Relaxed point defects in MgAl4GeN6 (P21)

Each is one defect in a periodic cell, named by the atoms that it adds and removes. Nearby atoms may have rearranged, and its site needn't be the most stable one. Unless it was free, the lattice is the bulk crystal's, which may come from another functional.

One N vacancy (Al64Ge16Mg16N95, charge +3), relaxed in r2SCAN:
191
Lattice="6.3149 -10.0808 -0.0009 6.3149 10.0808 -0.0009 0.1882 0 16.3056" pbc="T T T"
N 7.001 -8.159 0.413
N 7.034 -3.141 0.384
N 6.954 1.894 0.401
N 6.997 6.949 0.389
Mg 3.936 -4.974 0.52
Ge 7.116 -4.994 0.464
Mg 3.933 -0.491 0.529
Ge 7.12 0.016 0.453
Mg 10.269 0.021 0.53
Ge 0.78 0.073 0.475
Mg 3.933 5.089 0.512
Ge 7.129 5.115 0.479
N 10.342 -2.971 0.566
N 4.009 -2.86 0.555
N 10.349 2.069 0.581
Mg 7.149 -7.532 2.325
N 7.207 -5.464 2.295
Mg 7.19 -2.509 2.309
N 0.895 -0.417 2.297
N 7.203 -0.41 2.285
Mg 7.188 2.546 2.324
N 7.199 4.611 2.289
Mg 7.174 7.583 2.315
Ge 4.054 -2.49 2.432
Ge 10.366 -2.452 2.383
Ge 10.365 2.589 2.389
N 4.029 -5.617 2.452
N 4.032 -0.589 2.5
N 10.347 -0.592 2.461
N 4.028 4.428 2.456
Ge 4.038 2.664 2.82
N 5.521 -8.153 3.317
Al 5.607 -5.001 3.266
Al 8.734 -4.969 3.283
N 2.536 -3.117 3.282
N 5.544 -3.118 3.315
N 8.868 -3.113 3.273
Al 2.449 0 3.292
Al 5.623 0.002 3.281
Al 8.788 0.05 3.27
Al 11.918 0.05 3.266
N 2.5 1.903 3.318
N 5.562 1.9 3.348
N 8.858 1.933 3.27
Al 5.648 5.113 3.276
Al 8.783 5.079 3.277
N 5.524 6.964 3.306
N 5.632 -5.621 5.045
N 8.761 -5.629 5.045
N 8.761 -0.58 5.044
N 11.946 -0.581 5.041
N 5.629 4.45 5.038
N 8.757 4.458 5.049
Al 5.59 -7.528 5.081
Al 2.468 -2.499 5.077
Al 5.609 -2.497 5.091
Al 8.792 -2.485 5.064
N 2.441 -0.586 5.065
N 5.636 -0.585 5.057
Al 8.797 2.549 5.062
Al 5.6 7.596 5.078
Al 2.432 2.555 5.155
Al 5.638 2.553 5.162
N 7.175 -8.152 5.927
Al 4.04 -5.013 5.926
Al 7.186 -5.012 5.942
N 4.035 -3.101 5.948
N 7.206 -3.105 5.908
N 10.351 -3.102 5.944
Al 0.867 0.013 5.947
Al 4.041 0.014 5.934
Al 7.205 0.014 5.944
Al 10.356 0.028 5.922
N 4.033 1.939 5.947
N 7.218 1.929 5.921
N 10.348 1.939 5.947
Al 4.04 5.077 5.931
Al 7.2 5.068 5.941
N 7.192 6.975 5.909
Al 7.185 -7.54 7.732
N 4.044 -5.626 7.712
N 7.194 -5.628 7.719
Al 4.039 -2.501 7.734
Al 7.204 -2.502 7.719
Al 10.354 -2.498 7.729
N 0.876 -0.589 7.724
N 4.044 -0.586 7.716
N 7.199 -0.589 7.722
N 10.361 -0.587 7.706
Al 4.037 2.541 7.743
Al 7.213 2.54 7.727
Al 10.355 2.543 7.727
N 4.044 4.451 7.709
N 7.194 4.452 7.718
Al 7.196 7.58 7.719
N 5.615 -8.149 8.592
Al 5.615 -5.019 8.596
Al 8.778 -5.018 8.578
N 2.457 -3.107 8.592
N 5.625 -3.108 8.585
N 8.777 -3.109 8.592
Al 2.46 0.017 8.579
Al 5.621 0.014 8.593
Al 8.786 0.017 8.576
Al 11.928 0.018 8.595
N 2.453 1.932 8.586
N 5.626 1.93 8.573
N 8.782 1.93 8.589
Al 5.618 5.062 8.593
Al 8.781 5.064 8.577
N 5.621 6.972 8.587
Al 5.617 -7.54 10.373
N 5.618 -5.629 10.401
N 8.783 -5.629 10.355
Al 2.46 -2.498 10.383
Al 5.625 -2.506 10.371
Al 8.781 -2.499 10.381
N 2.464 -0.587 10.357
N 5.621 -0.592 10.395
N 8.79 -0.589 10.352
N 11.93 -0.588 10.397
Al 2.456 2.542 10.373
Al 5.625 2.539 10.353
Al 8.793 2.543 10.367
N 5.619 4.449 10.395
N 8.781 4.453 10.357
Al 5.62 7.582 10.372
N 7.182 -8.15 11.249
Al 4.027 -5.017 11.244
Al 7.216 -5.016 11.228
Al 0.895 0.022 11.225
Al 4.029 0.014 11.231
Al 7.221 0.009 11.217
Al 10.344 0.023 11.245
N 4.06 1.926 11.226
N 7.195 1.921 11.22
Al 4.027 5.067 11.234
Al 7.214 5.069 11.221
N 4.056 -3.11 11.251
N 7.191 -3.111 11.255
N 10.373 -3.108 11.259
N 10.37 1.934 11.262
N 7.182 6.973 11.26
Al 7.189 -7.52 13.018
N 3.949 -5.643 13.034
N 7.296 -5.646 13
Al 4.034 -2.496 13.024
Al 7.221 -2.496 13.032
Al 10.349 -2.475 13.033
N 0.968 -0.601 12.998
N 3.952 -0.613 13.021
N 7.302 -0.615 12.986
N 10.271 -0.596 13.033
Al 4.022 2.567 12.974
Al 7.266 2.56 12.953
Al 10.357 2.558 13.038
N 3.963 4.433 13.024
N 7.28 4.43 12.998
Al 7.202 7.605 13.034
N 2.464 -3.123 13.837
N 2.478 1.912 13.785
N 8.776 1.924 13.849
Ge 8.776 -4.996 13.912
N 8.792 -3.132 13.855
Ge 2.453 0.048 13.884
Ge 8.768 0.049 13.909
N 5.624 2.045 13.916
Mg 5.625 5.111 13.937
Ge 8.764 5.09 13.913
N 5.613 -7.981 14.026
Mg 5.638 -5.041 13.981
N 5.615 -2.955 13.999
Mg 5.641 -0.048 13.956
Mg 11.949 0.014 13.992
N 5.608 7.152 14.018
Mg 2.395 2.529 15.646
Ge 6.022 2.667 15.559
Mg 2.511 -2.502 15.744
N 2.484 -0.365 15.744
N 8.802 -0.423 15.743
N 8.772 4.576 15.746
N 8.814 -5.544 15.754
Ge 5.746 -2.495 15.81
Mg 8.888 -2.484 15.774
Mg 8.926 2.517 15.786
Ge 5.697 7.634 15.842
Ge 5.688 -7.482 15.851
N 5.8 -5.63 15.923
N 5.831 -0.618 15.888
N 12.127 -0.604 15.919
N 5.785 4.413 15.896

One N vacancy (Al64Ge16Mg16N95, charge +1), loosely relaxed in r2SCAN:
191
Lattice="6.3149 -10.0808 -0.0009 6.3149 10.0808 -0.0009 0.1882 0 16.3056" pbc="T T T"
N 7.027 -8.166 0.393
N 7.026 -3.144 0.38
N 6.97 1.895 0.394
N 7.011 6.937 0.381
Mg 3.937 -5.025 0.518
Ge 7.116 -4.996 0.457
Mg 3.968 -0.109 0.538
Ge 7.12 0.043 0.46
Mg 10.267 0.011 0.524
Ge 0.792 0.064 0.47
Mg 3.94 5.104 0.52
Ge 7.109 5.085 0.458
N 4.022 -2.955 0.561
N 10.34 -2.949 0.562
N 10.344 2.067 0.564
Mg 7.167 -7.544 2.315
N 7.206 -5.469 2.291
Mg 7.19 -2.523 2.306
N 0.894 -0.435 2.293
N 7.212 -0.436 2.291
Mg 7.187 2.531 2.311
N 7.208 4.608 2.288
Mg 7.18 7.56 2.306
Ge 4.054 -2.481 2.386
Ge 10.368 -2.461 2.382
Ge 4.048 2.566 2.409
Ge 10.367 2.574 2.378
N 4.029 4.424 2.443
N 4.032 -5.637 2.459
N 4.035 -0.596 2.473
N 10.349 -0.597 2.464
N 5.527 -8.164 3.309
Al 5.609 -5.001 3.255
Al 8.769 -5.005 3.263
N 2.548 -3.12 3.275
N 5.533 -3.12 3.307
N 8.87 -3.128 3.273
Al 2.457 0.021 3.272
Al 5.623 0.021 3.263
Al 8.784 0.038 3.265
Al 11.925 0.04 3.257
N 2.537 1.908 3.271
N 5.531 1.905 3.297
N 8.863 1.92 3.271
Al 5.62 5.076 3.25
Al 8.782 5.076 3.264
N 5.526 6.95 3.304
N 5.633 -5.622 5.042
N 8.763 -5.626 5.043
N 5.634 -0.584 5.047
N 8.762 -0.584 5.048
N 11.949 -0.584 5.041
N 5.63 4.455 5.035
N 8.76 4.458 5.047
Al 5.601 -7.531 5.069
Al 2.475 -2.497 5.058
Al 5.606 -2.495 5.072
Al 8.792 -2.495 5.054
N 2.446 -0.585 5.053
Al 8.792 2.547 5.052
Al 2.474 2.551 5.067
Al 5.602 2.551 5.075
Al 5.604 7.587 5.067
N 7.199 -8.145 5.904
Al 4.042 -5.013 5.918
Al 7.194 -5.016 5.929
N 4.037 -3.1 5.948
N 7.202 -3.104 5.906
N 10.352 -3.1 5.946
Al 0.878 0.021 5.932
Al 4.042 0.024 5.921
Al 7.198 0.021 5.931
Al 10.358 0.027 5.917
N 4.036 1.938 5.942
N 7.198 1.936 5.901
N 10.35 1.94 5.947
Al 4.042 5.071 5.917
Al 7.195 5.063 5.928
N 7.199 6.976 5.906
Al 7.198 -7.537 7.711
N 4.044 -5.621 7.711
N 7.195 -5.623 7.716
Al 4.039 -2.497 7.729
Al 7.202 -2.498 7.712
Al 10.355 -2.495 7.727
N 0.879 -0.582 7.719
N 4.045 -0.582 7.713
N 7.196 -0.582 7.718
N 10.36 -0.581 7.71
Al 4.039 2.545 7.727
Al 7.2 2.543 7.71
Al 10.353 2.546 7.727
N 4.044 4.458 7.707
N 7.193 4.458 7.714
Al 7.2 7.583 7.711
N 5.623 -8.143 8.587
Al 5.618 -5.017 8.595
Al 8.779 -5.015 8.577
N 2.458 -3.102 8.594
N 5.625 -3.103 8.587
N 8.775 -3.101 8.593
Al 2.463 0.024 8.579
Al 5.619 0.022 8.594
Al 8.78 0.025 8.578
Al 11.932 0.023 8.594
N 2.458 1.938 8.59
N 5.623 1.938 8.583
N 8.772 1.939 8.593
Al 5.617 5.064 8.593
Al 8.778 5.065 8.577
N 5.624 6.979 8.587
Al 5.622 -7.537 10.377
N 5.619 -5.624 10.399
N 8.782 -5.622 10.355
Al 2.462 -2.495 10.389
Al 5.625 -2.499 10.377
Al 8.778 -2.493 10.388
N 2.466 -0.581 10.358
N 5.62 -0.585 10.397
N 8.783 -0.58 10.357
N 11.933 -0.583 10.398
Al 2.46 2.547 10.383
Al 5.624 2.543 10.372
Al 8.777 2.548 10.389
N 5.618 4.457 10.395
N 8.78 4.46 10.357
Al 5.624 7.584 10.377
Al 7.217 -5.013 11.238
Al 0.899 0.026 11.238
Al 4.03 0.023 11.246
Al 7.215 0.025 11.237
N 4.056 1.934 11.246
Al 4.029 5.069 11.247
Al 7.212 5.068 11.238
N 7.186 -8.145 11.261
Al 4.027 -5.015 11.251
N 4.058 -3.104 11.256
N 7.188 -3.105 11.262
N 10.373 -3.103 11.257
Al 10.344 0.026 11.251
N 7.183 1.936 11.264
N 10.372 1.938 11.258
N 7.186 6.977 11.263
Al 7.201 -7.52 13.046
N 3.952 -5.64 13.032
N 7.293 -5.644 13.002
Al 4.038 -2.489 13.04
Al 10.354 -2.487 13.042
N 0.975 -0.606 13.004
N 3.956 -0.606 13.028
N 7.293 -0.61 12.998
N 10.271 -0.604 13.031
Al 4.034 2.558 13.021
Al 7.215 2.562 13.049
Al 10.353 2.559 13.044
N 3.957 4.435 13.026
N 7.285 4.437 13.002
Al 7.211 -2.49 13.051
Al 7.206 7.594 13.051
N 2.472 -3.118 13.85
N 2.475 1.919 13.831
N 8.785 1.919 13.844
Ge 8.774 -4.998 13.925
N 8.789 -3.13 13.851
Ge 2.456 0.052 13.91
Ge 8.768 0.052 13.919
Ge 8.765 5.09 13.927
N 5.613 -7.988 14.019
Mg 5.636 -5.036 13.993
N 5.611 -2.951 14.014
Mg 5.639 -0.006 13.987
Mg 11.95 0.012 13.993
N 5.598 2.08 14.004
Mg 5.631 5.045 13.995
N 5.61 7.128 14.019
N 8.797 -0.437 15.742
Mg 2.549 2.515 15.749
N 8.781 4.574 15.742
Ge 5.706 -7.5 15.849
N 8.812 -5.528 15.753
Mg 2.554 -2.493 15.78
Ge 5.717 -2.482 15.842
Mg 8.877 -2.489 15.777
N 2.503 -0.392 15.757
Mg 8.863 2.518 15.785
Ge 5.679 2.562 15.84
Ge 5.71 7.621 15.845
N 5.807 -5.651 15.919
N 5.818 -0.62 15.913
N 12.133 -0.61 15.914
N 5.779 4.407 15.929

One N vacancy (Al64Ge16Mg16N95, charge -1), loosely relaxed in r2SCAN:
191
Lattice="6.3149 -10.0808 -0.0009 6.3149 10.0808 -0.0009 0.1882 0 16.3056" pbc="T T T"
N 6.894 1.899 0.337
N 7.056 -8.165 0.382
N 7.021 -3.151 0.381
Ge 7.089 0.066 0.446
Ge 7.084 5.047 0.43
N 7.026 6.918 0.373
Mg 3.933 -5.054 0.519
Ge 7.122 -5.005 0.462
Mg 10.266 0 0.518
Ge 0.813 0.064 0.473
N 10.337 2.06 0.549
Mg 3.964 5.048 0.547
N 4.027 -3.005 0.57
N 10.342 -2.97 0.562
Mg 4.011 0.17 0.565
Mg 7.182 -7.561 2.328
N 7.193 -5.474 2.3
Mg 7.171 -2.519 2.303
N 0.882 -0.453 2.297
N 7.188 -0.434 2.287
Ge 3.903 2.465 2.33
Mg 7.092 2.511 2.272
N 7.188 4.6 2.282
Mg 7.171 7.535 2.3
Ge 4.039 -2.466 2.373
Ge 10.357 -2.479 2.382
Ge 10.343 2.562 2.368
N 4.018 -5.65 2.465
N 4.011 -0.597 2.47
N 10.334 -0.607 2.465
N 3.999 4.412 2.48
Al 5.598 -5.005 3.248
Al 11.918 0.032 3.249
N 8.824 1.921 3.25
Al 5.578 5.04 3.245
Al 8.758 5.066 3.25
N 5.504 -8.171 3.304
Al 8.772 -5.023 3.272
N 2.542 -3.13 3.279
N 5.517 -3.124 3.309
N 8.85 -3.127 3.279
Al 2.437 0.041 3.297
Al 8.759 0.036 3.25
Al 5.592 0.051 3.266
N 5.477 1.91 3.333
N 5.517 6.939 3.309
N 2.44 1.896 3.425
N 5.627 -5.622 5.044
N 8.752 -0.581 5.047
N 11.943 -0.587 5.044
Al 8.769 2.544 5.033
N 8.752 4.456 5.046
Al 5.596 -7.534 5.062
N 8.749 -5.612 5.079
Al 2.468 -2.504 5.056
Al 5.594 -2.49 5.065
Al 8.781 -2.494 5.051
N 2.438 -0.604 5.079
N 5.622 -0.586 5.057
Al 5.572 2.547 5.062
Al 2.448 2.556 5.118
N 5.621 4.459 5.055
Al 5.6 7.581 5.063
Al 4.035 -5.015 5.909
Al 7.184 -5.01 5.935
N 7.19 -3.097 5.914
Al 0.872 0.025 5.939
Al 4.031 0.034 5.924
Al 7.187 0.029 5.927
Al 10.351 0.028 5.908
N 7.187 1.94 5.905
N 10.337 1.942 5.935
Al 4.036 5.073 5.921
Al 7.186 5.06 5.924
N 7.192 6.973 5.914
N 7.163 -8.143 5.952
N 4.032 -3.104 5.954
N 10.345 -3.093 5.952
N 4.023 1.943 5.984
Al 7.186 -7.53 7.729
N 4.049 -5.618 7.707
N 7.191 -5.614 7.728
Al 4.04 -2.49 7.728
Al 7.199 -2.49 7.712
Al 10.356 -2.49 7.728
N 0.878 -0.582 7.729
N 4.046 -0.578 7.722
N 7.198 -0.576 7.721
N 10.364 -0.576 7.709
Al 7.202 2.547 7.702
Al 10.356 2.548 7.713
Al 4.041 2.552 7.744
N 4.046 4.468 7.722
N 7.199 4.463 7.719
Al 7.201 7.586 7.712
N 5.614 -8.138 8.598
Al 5.617 -5.01 8.599
Al 8.779 -5.007 8.581
N 2.461 -3.096 8.597
N 5.624 -3.096 8.593
N 8.774 -3.094 8.596
Al 2.464 0.031 8.583
Al 5.621 0.031 8.597
Al 8.785 0.031 8.575
Al 11.934 0.028 8.6
N 2.451 1.946 8.597
N 5.631 1.944 8.585
N 8.784 1.943 8.574
Al 5.622 5.069 8.596
Al 8.785 5.072 8.571
N 5.625 6.985 8.592
N 8.803 4.471 10.346
Al 5.632 -7.532 10.384
N 5.628 -5.618 10.4
N 8.788 -5.613 10.357
Al 2.472 -2.485 10.393
Al 5.633 -2.491 10.383
Al 8.786 -2.489 10.393
N 2.475 -0.575 10.36
N 5.631 -0.578 10.398
N 8.799 -0.579 10.352
N 11.945 -0.578 10.404
Al 5.645 2.547 10.372
Al 2.464 2.554 10.386
Al 8.806 2.556 10.363
N 5.633 4.465 10.397
Al 5.632 7.59 10.383
Al 7.225 -5.01 11.247
Al 7.232 0.035 11.234
N 4.058 1.94 11.21
N 7.233 1.94 11.201
Al 7.234 5.083 11.229
N 7.194 -8.14 11.265
Al 4.041 -5.007 11.258
N 4.066 -3.096 11.26
N 7.195 -3.102 11.264
N 10.381 -3.099 11.257
Al 0.912 0.031 11.253
Al 4.04 0.035 11.25
Al 10.354 0.029 11.258
N 10.387 1.941 11.255
Al 4.038 5.07 11.252
N 7.198 6.991 11.262
N 3.977 -5.636 13.031
N 7.304 -5.643 13.004
N 0.998 -0.603 13.015
N 3.972 -0.599 13.025
N 7.312 -0.616 12.988
N 10.286 -0.609 13.032
Al 4.08 2.552 12.998
Al 7.269 2.576 12.982
Al 10.38 2.561 13.048
N 3.965 4.439 13.018
N 7.331 4.46 12.976
Al 7.229 -7.521 13.063
Al 4.056 -2.478 13.053
Al 7.221 -2.49 13.063
Al 10.368 -2.494 13.052
Al 7.223 7.595 13.065
N 2.504 1.929 13.823
N 8.816 1.918 13.823
N 5.703 2.091 13.79
Ge 8.79 -5.012 13.942
N 2.492 -3.108 13.862
N 8.801 -3.136 13.853
Ge 2.483 0.068 13.932
Ge 8.778 0.053 13.92
Ge 8.788 5.096 13.935
N 5.634 -7.995 14.016
Mg 5.653 -5.036 14.007
N 5.623 -2.957 14.018
Mg 5.66 0.035 13.982
Mg 11.967 0.004 14.003
Mg 5.659 5.009 13.991
N 5.625 7.118 14.014
N 8.79 -0.443 15.739
Ge 5.504 2.48 15.688
N 8.79 4.558 15.733
N 8.816 -5.531 15.762
Mg 2.578 -2.47 15.807
Mg 8.875 -2.501 15.786
N 2.539 -0.38 15.778
Mg 2.696 2.486 15.808
Mg 8.812 2.502 15.781
Ge 5.726 -7.513 15.854
N 5.81 -5.664 15.924
Ge 5.702 -2.476 15.859
N 5.787 -0.628 15.916
N 12.145 -0.622 15.921
N 5.777 4.379 15.899
Ge 5.72 7.601 15.852

One N vacancy (Al64Ge16Mg16N95, atomic moments summing to 0.7 μB), loosely relaxed in r2SCAN:
191
Lattice="6.3149 -10.0808 -0.0009 6.3149 10.0808 -0.0009 0.1882 0 16.3056" pbc="T T T"
N 7.049 -8.166 0.389
N 7.025 -3.146 0.38
N 6.931 1.898 0.363
Ge 7.097 5.062 0.44
N 7.02 6.925 0.374
Mg 3.937 -5.04 0.518
Ge 7.122 -4.999 0.458
Mg 3.992 0.041 0.549
Mg 10.269 0.006 0.521
Ge 0.805 0.063 0.472
Ge 7.106 0.056 0.451
Mg 3.955 5.076 0.534
N 4.028 -2.982 0.565
N 10.343 -2.959 0.561
N 10.345 2.064 0.555
Mg 7.173 -7.551 2.324
N 7.2 -5.47 2.295
Mg 7.181 -2.519 2.304
N 0.888 -0.445 2.296
N 7.2 -0.433 2.288
Mg 7.139 2.522 2.29
N 7.198 4.605 2.283
Mg 7.175 7.546 2.301
Ge 4.046 -2.471 2.376
Ge 10.363 -2.469 2.381
Ge 3.978 2.517 2.378
Ge 10.356 2.569 2.372
N 4.026 -5.643 2.462
N 4.022 -0.593 2.47
N 10.342 -0.601 2.464
N 4.012 4.418 2.465
Al 5.599 5.058 3.247
N 5.515 -8.167 3.308
Al 5.604 -5 3.25
Al 8.771 -5.012 3.268
N 2.545 -3.123 3.276
N 5.525 -3.119 3.308
N 8.861 -3.126 3.276
Al 2.446 0.03 3.287
Al 5.609 0.038 3.264
Al 8.772 0.039 3.256
Al 11.921 0.037 3.253
N 5.504 1.909 3.32
N 8.844 1.922 3.259
Al 8.77 5.072 3.254
N 5.521 6.945 3.307
N 2.485 1.902 3.356
N 5.631 -5.62 5.043
N 8.758 -0.581 5.046
N 11.946 -0.584 5.043
Al 8.781 2.548 5.041
N 5.626 4.459 5.045
N 8.757 4.459 5.045
Al 5.598 -7.531 5.066
N 8.756 -5.618 5.062
Al 2.472 -2.499 5.056
Al 5.6 -2.491 5.068
Al 8.787 -2.493 5.051
N 2.442 -0.593 5.069
N 5.629 -0.583 5.052
Al 2.46 2.554 5.094
Al 5.589 2.551 5.07
Al 5.602 7.585 5.064
N 7.181 -8.143 5.929
Al 4.039 -5.013 5.913
Al 7.19 -5.011 5.932
N 7.197 -3.099 5.91
N 10.349 -3.095 5.949
Al 0.875 0.024 5.937
Al 4.038 0.029 5.923
Al 7.194 0.026 5.929
Al 10.355 0.029 5.912
N 7.194 1.939 5.904
N 10.343 1.942 5.941
Al 4.039 5.073 5.918
Al 7.191 5.063 5.924
N 7.196 6.976 5.91
N 4.035 -3.101 5.951
N 4.03 1.941 5.964
Al 7.194 -7.533 7.72
N 4.049 -5.619 7.708
N 7.195 -5.618 7.721
Al 4.041 -2.493 7.729
Al 7.201 -2.493 7.711
Al 10.356 -2.491 7.726
N 0.88 -0.582 7.725
N 4.047 -0.579 7.717
N 7.199 -0.579 7.719
N 10.364 -0.578 7.709
Al 4.04 2.549 7.735
Al 7.203 2.546 7.705
Al 10.355 2.548 7.72
N 4.047 4.464 7.714
N 7.198 4.461 7.715
Al 7.202 7.585 7.711
N 5.62 -8.14 8.592
Al 5.62 -5.013 8.596
Al 8.781 -5.01 8.577
N 2.461 -3.099 8.594
N 5.626 -3.099 8.589
N 8.776 -3.097 8.593
Al 2.465 0.028 8.581
Al 5.622 0.027 8.594
Al 8.785 0.029 8.576
Al 11.935 0.026 8.597
N 2.455 1.942 8.594
N 5.628 1.941 8.581
N 8.78 1.942 8.583
Al 5.622 5.067 8.593
Al 8.783 5.069 8.573
N 5.625 6.982 8.589
N 8.794 4.465 10.349
Al 5.63 -7.535 10.38
N 5.627 -5.621 10.398
N 8.787 -5.617 10.354
Al 2.47 -2.49 10.389
Al 5.632 -2.495 10.379
Al 8.784 -2.49 10.389
N 2.473 -0.578 10.359
N 5.629 -0.582 10.395
N 8.794 -0.579 10.353
N 11.942 -0.581 10.4
Al 5.637 2.546 10.368
Al 2.464 2.551 10.384
Al 8.792 2.552 10.376
N 5.628 4.461 10.394
Al 5.631 7.587 10.379
Al 7.224 -5.012 11.241
Al 0.909 0.028 11.245
Al 4.038 0.027 11.247
Al 7.227 0.03 11.234
N 4.06 1.936 11.224
N 7.209 1.938 11.23
Al 4.036 5.07 11.248
Al 7.226 5.075 11.232
N 7.193 -8.143 11.263
Al 4.037 -5.011 11.253
N 4.064 -3.101 11.256
N 7.194 -3.104 11.262
N 10.379 -3.101 11.254
Al 10.352 0.028 11.255
N 10.382 1.94 11.255
N 7.195 6.984 11.261
N 3.967 -5.638 13.03
N 7.301 -5.644 13.002
Al 4.05 -2.485 13.045
Al 10.363 -2.49 13.046
N 0.99 -0.605 13.009
N 3.967 -0.604 13.025
N 7.308 -0.614 12.99
N 10.281 -0.606 13.031
Al 4.061 2.554 13.004
Al 7.244 2.568 13.015
Al 10.37 2.56 13.045
N 3.964 4.437 13.02
N 7.311 4.448 12.985
Al 7.22 -7.521 13.055
Al 7.219 -2.49 13.055
Al 7.218 7.594 13.057
N 2.496 1.923 13.827
N 8.805 1.918 13.831
Ge 8.785 -5.005 13.932
N 2.485 -3.115 13.855
N 8.798 -3.134 13.85
Ge 2.473 0.058 13.921
Ge 8.776 0.052 13.92
N 5.657 2.083 13.885
Ge 8.778 5.092 13.931
N 5.628 -7.991 14.017
Mg 5.647 -5.036 14
N 5.62 -2.954 14.015
Mg 5.655 0.012 13.979
Mg 11.962 0.008 13.998
Mg 5.648 5.027 13.992
N 5.62 7.123 14.014
N 8.796 -0.439 15.741
N 8.788 4.565 15.737
N 8.817 -5.528 15.757
Mg 2.569 -2.483 15.793
Ge 5.71 -2.478 15.849
Mg 8.877 -2.495 15.781
N 2.524 -0.388 15.768
Mg 2.628 2.501 15.777
Ge 5.591 2.518 15.762
Mg 8.839 2.509 15.782
Ge 5.717 7.61 15.846
Ge 5.723 -7.506 15.852
N 5.811 -5.657 15.921
N 5.803 -0.623 15.911
N 12.142 -0.617 15.917
N 5.778 4.39 15.912
